Relaxed surfaces of ThMn4Al8 (I4/mmm)

Miller indices refer to the conventional cell with roughly a = 9.0 Å, c = 5.2 Å. A slab's termination, or an adsorbate's site, needn't be the most stable one. Unless it was free, the lattice is the bulk crystal's, which may come from another functional.

A (100) slab (32 Al, 16 Mn and 4 Th atoms), relaxed in r2SCAN with the first 26 atoms held:
52
Lattice="5.1289 0 0 0 9.0009 0 0 0 32.2386" pbc="T T F"
Th 0 0 12.31
Al 2.564 2.027 12.31
Al 0 3.117 12.31
Al 0 5.884 12.31
Al 2.564 6.974 12.31
Al 2.564 4.5 13.694
Al 2.564 0 14.338
Mn 1.282 2.25 14.561
Mn 3.847 2.25 14.561
Mn 1.282 6.751 14.561
Mn 3.847 6.751 14.561
Al 0 4.5 14.784
Al 0 0 15.428
Al 2.564 1.383 16.811
Al 0 2.473 16.811
Th 2.564 4.5 16.811
Al 0 6.528 16.811
Al 2.564 7.618 16.811
Al 0 0 18.194
Al 0 4.5 18.838
Mn 1.282 2.25 19.061
Mn 3.847 2.25 19.061
Mn 1.282 6.751 19.061
Mn 3.847 6.751 19.061
Al 2.564 0 19.284
Al 2.564 4.5 19.928
Al 0 2.512 7.77
Al 0 6.489 7.77
Al 2.564 1.317 7.879
Th 2.564 4.5 7.868
Al 2.565 7.684 7.879
Al 0 0 9.13
Al 0 4.5 9.793
Mn 1.273 2.257 10.058
Mn 3.856 2.257 10.058
Mn 1.273 6.744 10.058
Mn 3.856 6.744 10.058
Al 2.564 0 10.326
Al 2.564 4.5 10.933
Th 0 0 21.256
Al 2.565 2.025 21.321
Al 0 3.122 21.308
Al 0 5.878 21.308
Al 2.564 6.976 21.321
Al 2.564 4.5 22.85
Al 2.564 0 23.389
Mn 1.27 2.237 23.588
Mn 3.859 2.237 23.589
Mn 1.27 6.764 23.589
Mn 3.859 6.764 23.588
Al 0 4.5 23.739
Al 0 0 24.352

A (101) slab (48 Al, 24 Mn and 6 Th atoms), relaxed in r2SCAN with the first 26 atoms held:
78
Lattice="9.0009 0 0 0 10.3596 0 0 0 27.7642" pbc="T T F"
Mn 2.25 2.488 12.266
Mn 6.751 2.488 12.266
Th 0 5.078 12.266
Al 3.117 5.078 12.266
Al 5.884 5.078 12.266
Mn 2.25 7.668 12.266
Mn 6.751 7.668 12.266
Al 1.383 10.258 12.266
Th 4.5 10.258 12.266
Al 7.618 10.258 12.266
Al 4.5 2.93 13.491
Al 0 8.11 13.491
Al 0 2.37 13.809
Al 4.5 7.55 13.809
Al 2.473 1.168 14.494
Al 6.528 1.168 14.494
Mn 2.25 3.758 14.494
Mn 6.751 3.758 14.494
Al 2.027 6.348 14.494
Al 6.974 6.348 14.494
Mn 2.25 8.938 14.494
Mn 6.751 8.938 14.494
Al 4.5 5.146 15.179
Al 0 10.326 15.179
Al 0 4.587 15.498
Al 4.5 9.766 15.498
Mn 2.315 5.137 7.703
Mn 6.686 5.137 7.703
Mn 2.185 10.317 7.703
Mn 6.816 10.317 7.703
Th 0 2.589 7.895
Al 3.151 2.576 7.886
Al 5.849 2.576 7.886
Al 1.349 7.756 7.886
Th 4.5 7.769 7.895
Al 7.652 7.756 7.886
Al 4.5 0.387 8.989
Al 0 5.567 8.989
Al 4.5 5.029 9.343
Al 0 10.209 9.343
Mn 2.222 1.234 10.037
Mn 6.779 1.234 10.037
Mn 2.278 6.414 10.037
Mn 6.723 6.414 10.037
Al 2.014 3.822 10.052
Al 6.987 3.822 10.052
Al 2.487 9.002 10.052
Al 6.514 9.002 10.052
Al 4.5 2.601 10.694
Al 0 7.781 10.694
Al 0 2.064 11.048
Al 4.5 7.244 11.048
Al 1.365 2.426 16.72
Th 4.5 2.43 16.658
Al 7.635 2.426 16.72
Mn 2.261 5.02 16.741
Mn 6.74 5.02 16.741
Th 0 7.61 16.658
Al 3.135 7.606 16.72
Al 5.866 7.606 16.72
Mn 2.24 10.2 16.741
Mn 6.761 10.2 16.741
Al 0 0.125 18.072
Al 4.5 5.305 18.072
Al 0 4.944 18.325
Al 4.5 10.123 18.325
Mn 2.271 1.11 18.98
Mn 6.73 1.11 18.98
Al 2.429 3.652 19.015
Al 6.572 3.652 19.015
Mn 2.23 6.289 18.98
Mn 6.771 6.289 18.98
Al 2.072 8.832 19.015
Al 6.929 8.832 19.015
Al 0 2.417 19.311
Al 4.5 7.597 19.311
Al 4.5 2.016 19.851
Al 0 7.196 19.851

A (111) slab (48 Al, 24 Mn and 6 Th atoms, net moment 0.7 μB), relaxed in r2SCAN with the first 29 atoms held:
78
Lattice="10.3596 0 0 2.5392 10.0436 0 0 0 26.987" pbc="T T F"
Al 7.888 3.349 11.19
Al 5.18 6.827 11.19
Th 10.36 8.067 11.804
Al 10.292 2.741 12.417
Al 5.18 9.306 12.417
Al 5.672 2.599 12.703
Al 3.91 4.862 12.703
Mn 0.051 0.039 12.802
Mn 5.231 0.039 12.802
Mn 1.32 5.061 12.802
Mn 6.5 5.061 12.802
Al 9.09 5.261 12.901
Al 7.329 7.523 12.901
Al 7.82 0.816 13.187
Al 2.708 7.382 13.187
Th 2.641 2.056 13.8
Al 7.82 3.296 14.414
Al 5.112 6.774 14.414
Al 10.852 6.633 14.7
Al 9.09 8.895 14.7
Mn 5.231 4.073 14.799
Mn 10.41 4.073 14.799
Mn 6.5 9.095 14.799
Mn 11.68 9.095 14.799
Al 9.969 1.513 14.898
Al 3.91 9.294 14.898
Al 5.349 1.371 15.183
Al 2.641 4.85 15.183
Th 7.82 6.089 15.797
Th 0.004 0.003 7.983
Al 5.083 1.017 8.567
Al 2.232 4.679 8.567
Mn 2.6 2.024 8.67
Mn 7.778 2.007 8.712
Al 8.228 4.547 8.692
Al 6.425 6.863 8.692
Mn 3.852 7.049 8.712
Mn 9.031 7.032 8.762
Al 11.62 7.298 8.904
Al 9.923 9.477 8.904
Al 10.404 2.83 9.148
Al 5.294 9.393 9.148
Th 5.172 4.027 9.765
Al 10.382 5.263 10.388
Al 7.647 8.776 10.388
Al 9.08 0.819 10.713
Al 3.02 8.602 10.713
Mn 1.289 1.003 10.751
Mn 6.505 1.039 10.803
Mn 7.769 6.049 10.788
Mn 2.601 6.052 10.803
Al 3.891 1.255 10.943
Al 2.17 3.465 10.943
Al 7.762 0.761 16.405
Al 2.64 7.339 16.405
Al 3.112 0.645 16.652
Al 1.388 2.859 16.652
Mn 3.968 3.09 16.804
Mn 9.14 3.079 16.797
Mn 5.225 8.106 16.797
Mn 10.404 8.101 16.817
Al 6.54 3.313 16.956
Al 4.815 5.529 16.956
Al 10.548 5.381 17.199
Al 7.803 8.907 17.199
Th 0.105 0.082 17.843
Al 5.26 1.376 18.43
Al 2.623 4.762 18.43
Al 8.267 4.67 18.682
Al 6.554 6.87 18.682
Mn 9.12 7.102 18.817
Mn 2.624 2.043 18.876
Mn 7.978 2.058 18.894
Mn 3.951 7.23 18.894
Al 11.739 7.254 18.916
Al 9.91 9.603 18.916
Al 10.579 3.125 19.042
Al 5.623 9.491 19.042

A (001) slab (48 Al, 24 Mn and 6 Th atoms), relaxed in r2SCAN:
78
Lattice="9.0009 0 0 0 9.0009 0 0 0 31.0066" pbc="T T F"
Mn 2.136 2.136 7.956
Mn 6.865 6.865 7.956
Al 4.511 2.481 9.055
Al 2.481 4.511 9.055
Al 6.52 4.49 9.055
Al 4.49 6.52 9.055
Th 0 0 9.162
Al 5.847 0.006 9.197
Al 8.995 3.154 9.197
Al 0.006 5.847 9.197
Al 3.154 8.995 9.197
Mn 6.763 2.238 10.301
Mn 2.238 6.763 10.301
Mn 2.249 2.249 10.402
Mn 6.752 6.752 10.402
Al 4.493 1.383 11.632
Al 1.383 4.493 11.632
Al 7.618 4.508 11.632
Al 4.508 7.618 11.632
Al 2.007 -0.001 11.676
Al 6.994 0.001 11.676
Al -0.001 2.007 11.676
Th 4.5 4.5 11.656
Al 0.001 6.994 11.676
Mn 6.737 2.264 12.907
Mn 2.264 6.737 12.907
Mn 2.244 2.244 12.98
Mn 6.757 6.757 12.98
Th 0 0 14.228
Al 5.879 0.006 14.224
Al 4.503 2.477 14.217
Al 8.995 3.122 14.224
Al 2.477 4.503 14.217
Al 6.524 4.498 14.217
Al 0.006 5.879 14.224
Al 4.498 6.524 14.217
Al 3.122 8.995 14.224
Mn 6.753 2.248 15.49
Mn 2.252 2.252 15.515
Mn 6.749 6.749 15.515
Mn 2.248 6.753 15.49
Al 2.024 0.002 16.789
Al 4.495 1.378 16.782
Al 0.002 2.024 16.789
Al 1.378 4.495 16.782
Th 4.5 4.5 16.778
Al 7.622 4.506 16.782
Al 8.999 6.977 16.789
Al 4.506 7.622 16.782
Al 6.977 8.999 16.789
Mn 6.744 2.257 18.025
Mn 2.257 6.744 18.025
Mn 2.237 2.237 18.099
Mn 6.764 6.764 18.099
Al 4.5 2.493 19.33
Al 2.493 4.5 19.33
Al 6.508 4.501 19.33
Al 4.501 6.508 19.33
Th 0 0 19.35
Al 5.883 0.008 19.374
Al 8.993 3.118 19.374
Al 0.008 5.883 19.374
Al 3.118 8.993 19.374
Mn 6.75 2.251 20.604
Mn 2.251 6.75 20.604
Mn 2.263 2.263 20.705
Mn 6.738 6.738 20.705
Al 4.495 1.346 21.809
Al 1.346 4.495 21.809
Th 4.5 4.5 21.844
Al 7.655 4.506 21.809
Al 4.506 7.655 21.809
Al 2.02 0.011 21.951
Al 0.011 2.02 21.951
Al 8.99 6.981 21.951
Al 6.981 8.99 21.951
Mn 6.636 2.365 23.049
Mn 2.365 6.636 23.049

A (111) slab (96 Al, 48 Mn and 12 Th atoms), relaxed in r2SCAN:
156
Lattice="10.3596 0 0 -5.0784 20.0873 0 0 0 27.6007" pbc="T T F"
Th 10.357 0 7.98
Al -0.334 5.377 8.568
Al 2.523 9.058 8.563
Al -2.869 15.411 8.56
Al 0 19.081 8.566
Mn 1.304 2.997 8.717
Al 3.878 3.18 8.695
Al 5.715 5.505 8.694
Mn 0.116 7.976 8.717
Mn 5.111 7.998 8.712
Mn -1.212 13.172 8.711
Al 1.36 13.187 8.688
Al 3.161 15.534 8.69
Mn -2.487 18.07 8.668
Mn 2.693 18.08 8.715
Mn 6.487 3.012 8.77
Mn 3.978 13.039 8.792
Al 7.382 0.571 8.922
Al 9.07 2.748 8.923
Al 4.831 10.613 8.933
Al 6.543 12.797 8.93
Al 2.743 0.655 9.157
Al 7.835 7.31 9.172
Al 0.118 10.699 9.17
Al 5.321 17.264 9.155
Th 0.099 16.065 9.748
Th 2.62 6.016 9.757
Al 5.107 1.266 10.392
Al 7.833 4.793 10.393
Al 2.556 11.313 10.408
Al 5.311 14.825 10.406
Al 6.552 9.26 10.629
Al -2.085 11.465 10.627
Al 0.465 1.448 10.716
Mn -3.798 19.089 10.749
Al 3.991 19.276 10.715
Mn 0.057 4.004 10.806
Mn 5.219 3.995 10.789
Mn -1.231 9.026 10.777
Mn 3.953 9.01 10.812
Mn -2.479 14.045 10.811
Mn 2.701 14.036 10.783
Mn 1.417 19.044 10.805
Al -0.379 6.579 10.947
Al 1.351 8.791 10.949
Al -2.904 16.631 10.941
Al -1.195 18.832 10.938
Al 2.631 3.233 11.195
Al 5.323 6.698 11.199
Al 0.098 13.282 11.193
Al 2.795 16.737 11.191
Th 7.809 1.987 11.845
Th 5.273 12.028 11.852
Al 2.627 0.74 12.393
Al 7.743 7.323 12.378
Al 0.085 10.783 12.379
Al 5.212 17.354 12.394
Al 1.374 5.199 12.71
Al 3.113 7.431 12.709
Al -1.159 15.25 12.694
Al 0.576 17.479 12.696
Mn -1.219 4.994 12.817
Mn 3.957 4.979 12.814
Mn -2.498 10.012 12.773
Mn 2.684 9.998 12.822
Mn -3.75 15.037 12.817
Mn 1.425 15.029 12.798
Mn 0.14 20.039 12.813
Mn -5.032 20.051 12.799
Al 4.77 2.51 12.889
Al 6.548 4.8 12.888
Al 2.243 12.558 12.889
Al 4.023 14.839 12.889
Al 0.168 2.667 13.194
Al 5.289 9.211 13.17
Al -2.348 12.707 13.164
Al 2.732 19.266 13.189
Th 0.101 7.988 13.8
Th -2.438 18.031 13.8
Al 2.55 3.268 14.436
Al 5.273 6.764 14.43
Al 0.035 13.308 14.406
Al 2.752 16.796 14.411
Al 6.539 1.136 14.712
Al 8.32 3.417 14.712
Al 4.014 11.175 14.712
Al 5.793 13.465 14.712
Mn 3.953 0.938 14.784
Mn 9.138 0.946 14.803
Mn 2.701 5.963 14.828
Mn 7.879 5.977 14.778
Mn 1.422 10.981 14.784
Mn 6.605 10.996 14.786
Mn 0.156 16.012 14.801
Mn 5.344 16.023 14.788
Al 1.362 0.725 14.907
Al 7.449 8.544 14.891
Al -1.171 10.776 14.891
Al 4.908 18.583 14.905
Al 0.118 5.192 15.222
Al 2.819 8.652 15.223
Al -2.425 15.235 15.207
Al 0.273 18.708 15.206
Th 5.29 3.947 15.749
Th 2.754 13.989 15.755
Al 0.104 2.693 16.407
Al 5.239 9.277 16.402
Al -2.429 12.742 16.405
Al 2.689 19.325 16.41
Al -1.148 7.184 16.651
Al 0.582 9.396 16.653
Al -3.68 17.23 16.662
Al -1.972 19.432 16.66
Mn 2.682 1.93 16.79
Mn 7.861 1.939 16.818
Mn 1.433 6.949 16.823
Mn 6.609 6.965 16.788
Mn 0.145 11.971 16.795
Mn 5.343 11.98 16.811
Mn 4.067 17.018 16.795
Al -0.262 14.526 16.885
Al 1.493 16.787 16.885
Mn -1.077 16.973 16.852
Al 2.288 4.51 16.974
Al 4.01 6.715 16.971
Al 5.252 1.15 17.195
Al 8.006 4.662 17.192
Al 2.73 11.182 17.207
Al 5.455 14.709 17.208
Th -2.417 9.959 17.844
Th -4.975 19.998 17.853
Al 0.085 5.276 18.43
Al 2.727 8.665 18.428
Al -2.541 15.32 18.444
Al 0.163 18.798 18.446
Al 4.02 3.178 18.671
Al 5.731 5.363 18.668
Al 1.492 13.227 18.678
Al 3.18 15.404 18.678
Mn 6.585 2.936 18.808
Mn 4.076 12.963 18.831
Al 7.402 0.441 18.911
Mn 1.415 2.804 18.89
Al 9.202 2.788 18.913
Mn 0.087 7.999 18.884
Mn 5.451 7.977 18.889
Al 4.848 10.471 18.907
Al 6.684 12.794 18.905
Mn -1.101 12.978 18.884
Mn -2.389 17.992 18.933
Mn 2.791 17.982 18.885
Al 3.072 0.564 19.041
Al 8.04 6.917 19.038
Al 0.537 10.598 19.033
Al 5.484 16.982 19.035
Th 0.205 15.975 19.62

A (100) slab (64 Al, 32 Mn and 8 Th atoms), relaxed in r2SCAN:
104
Lattice="5.1289 0 0 0 18.0019 0 0 0 33.6219" pbc="T T F"
Al 0 11.478 7.805
Al 0 15.525 7.805
Th 2.564 13.501 7.89
Al 2.564 10.346 7.996
Al 2.564 16.657 7.996
Al 0 9.067 9.123
Al 0 17.936 9.123
Al 0 4.5 9.83
Al 0 13.501 9.831
Mn 1.261 2.208 10.001
Mn 3.868 2.208 10.001
Mn 1.261 6.793 10.001
Mn 3.868 6.793 10.001
Mn 1.277 11.29 10.106
Mn 3.851 11.29 10.106
Mn 1.277 15.713 10.106
Mn 3.852 15.713 10.106
Al 2.564 9.017 10.296
Al 2.565 17.986 10.296
Al 2.564 4.5 10.725
Al 2.564 13.501 10.973
Th 0 0.001 12.317
Al 2.564 2.035 12.278
Al 0 3.126 12.289
Al 0 5.875 12.289
Al 2.564 6.966 12.278
Th 0 8.999 12.317
Al 2.564 11.024 12.341
Al 0 12.122 12.341
Al 0 14.881 12.341
Al 2.564 15.979 12.341
Al 2.564 4.5 13.641
Al 2.564 13.501 13.727
Al 2.564 0.001 14.336
Al 2.564 9 14.336
Mn 1.284 2.252 14.537
Mn 3.845 2.252 14.537
Mn 1.284 6.749 14.537
Mn 3.844 6.749 14.537
Mn 1.28 11.25 14.586
Mn 3.849 11.251 14.586
Mn 1.28 15.752 14.586
Mn 3.849 15.752 14.586
Al 0 4.5 14.751
Al 0 13.501 14.812
Al 0 0.001 15.427
Al 0 9 15.427
Al 2.564 1.385 16.799
Al 0 2.469 16.788
Th 2.564 4.5 16.781
Al 0 6.531 16.788
Al 2.564 7.616 16.799
Al 2.564 10.386 16.823
Al 0 11.47 16.834
Th 2.564 13.501 16.841
Al 0 15.532 16.834
Al 2.564 16.617 16.823
Al 0 -0.001 18.195
Al 0 9.002 18.195
Al 0 4.5 18.81
Al 0 13.501 18.871
Mn 1.28 2.25 19.036
Mn 3.849 2.25 19.036
Mn 1.28 6.751 19.036
Mn 3.849 6.751 19.036
Mn 1.284 11.253 19.085
Mn 3.844 11.253 19.085
Mn 1.284 15.75 19.085
Mn 3.845 15.75 19.085
Al 2.564 -0.001 19.286
Al 2.564 9.002 19.286
Al 2.564 4.5 19.895
Al 2.564 13.501 19.981
Th 0 -0.001 21.305
Al 2.564 2.023 21.281
Al 0 3.121 21.281
Al 0 5.88 21.281
Al 2.564 6.978 21.281
Th 0 9.002 21.305
Al 2.564 11.036 21.344
Al 0 12.127 21.333
Al 0 14.876 21.333
Al 2.564 15.967 21.344
Al 2.564 4.5 22.649
Al 2.564 13.501 22.897
Al 2.565 0.016 23.326
Al 2.564 8.985 23.326
Mn 1.277 2.289 23.516
Mn 3.852 2.289 23.516
Mn 1.277 6.712 23.516
Mn 3.851 6.712 23.516
Mn 1.261 11.209 23.621
Mn 3.868 11.209 23.621
Mn 1.261 15.794 23.621
Mn 3.868 15.794 23.621
Al 0 4.5 23.791
Al 0 13.501 23.792
Al 0 0.066 24.499
Al 0 8.935 24.499
Al 2.564 1.345 25.626
Al 2.564 7.656 25.626
Th 2.564 4.5 25.732
Al 0 2.477 25.817
Al 0 6.524 25.817
